Relaxed surfaces of ZrHf2Lu2N3C2 (I4/mmm)

Miller indices refer to the conventional cell with roughly a = 3.3 Å, c = 23.4 Å. A slab's termination, or an adsorbate's site, needn't be the most stable one. Unless it was free, the lattice is the bulk crystal's, which may come from another functional.

A (001) slab (2 C, 2 Hf, 2 Lu, 3 N and 1 Zr atoms), relaxed in r2SCAN:
10
Lattice="3.294 0 0 0 3.294 0 0 0 24.5744" pbc="T T F"
Lu 0 0 7.668
N 1.647 1.647 7.724
C 0 0 9.983
Hf 1.647 1.647 9.97
Zr 0 0 12.287
N 1.647 1.647 12.287
C 0 0 14.591
Hf 1.647 1.647 14.604
Lu 0 0 16.906
N 1.647 1.647 16.85

A (001) slab with CO added as an adsorbate (9 C, 8 Hf, 8 Lu, 12 N, 1 O and 4 Zr atoms), relaxed in r2SCAN with the first 24 atoms held:
42
Lattice="6.588 0 0 0 6.588 0 0 0 24.5744" pbc="T T F"
Lu 0 0 6.418
Lu 3.294 0 6.418
Lu 0 3.294 6.418
Lu 3.294 3.294 6.418
N 1.647 1.647 6.474
N 4.941 1.647 6.474
N 1.647 4.941 6.474
N 4.941 4.941 6.474
C 0 0 8.733
C 3.294 0 8.733
Hf 1.647 1.647 8.72
Hf 4.941 1.647 8.72
C 0 3.294 8.733
C 3.294 3.294 8.733
Hf 1.647 4.941 8.72
Hf 4.941 4.941 8.72
Zr 0 0 11.037
Zr 3.294 0 11.037
N 1.647 1.647 11.037
N 4.941 1.647 11.037
Zr 0 3.294 11.037
Zr 3.294 3.294 11.037
N 1.647 4.941 11.037
N 4.941 4.941 11.037
C 3.302 0.002 13.342
C 6.58 0.001 13.342
Hf 1.647 1.645 13.308
Hf 4.941 4.938 13.333
Hf 4.941 1.656 13.412
C 3.298 3.303 13.353
C 6.584 3.303 13.352
Hf 1.647 4.938 13.378
N 1.647 1.645 15.445
N 1.647 4.976 15.519
N 4.941 1.659 15.606
N 4.941 4.929 15.667
Lu 3.311 6.537 15.703
Lu 6.571 6.537 15.701
Lu 3.297 3.337 15.762
Lu 6.585 3.337 15.764
C 1.65 1.507 16.804
O 1.646 2.673 17.433

A (001) slab with CO added as an adsorbate (9 C, 8 Hf, 8 Lu, 12 N, 1 O and 4 Zr atoms), relaxed in r2SCAN with the first 24 atoms held:
42
Lattice="6.588 0 0 0 6.588 0 0 0 24.5744" pbc="T T F"
Lu 0 0 6.418
Lu 3.294 0 6.418
Lu 0 3.294 6.418
Lu 3.294 3.294 6.418
N 1.647 1.647 6.474
N 4.941 1.647 6.474
N 1.647 4.941 6.474
N 4.941 4.941 6.474
C 0 0 8.733
C 3.294 0 8.733
Hf 1.647 1.647 8.72
Hf 4.941 1.647 8.72
C 0 3.294 8.733
C 3.294 3.294 8.733
Hf 1.647 4.941 8.72
Hf 4.941 4.941 8.72
Zr 0 0 11.037
Zr 3.294 0 11.037
N 1.647 1.647 11.037
N 4.941 1.647 11.037
Zr 0 3.294 11.037
Zr 3.294 3.294 11.037
N 1.647 4.941 11.037
N 4.941 4.941 11.037
C 0 0 13.327
C 3.294 0 13.344
C 0 3.294 13.344
C 3.294 3.294 13.336
Hf 1.642 1.642 13.363
Hf 4.946 1.642 13.363
Hf 1.642 4.946 13.363
Hf 4.946 4.946 13.363
N 1.655 1.655 15.593
N 4.933 1.655 15.593
Lu 3.294 3.294 15.649
N 1.655 4.933 15.593
N 4.933 4.933 15.593
Lu 0 0 15.705
Lu 3.294 0 15.667
Lu 0 3.294 15.667
C 6.555 0 18.209
O 6.529 0 19.346
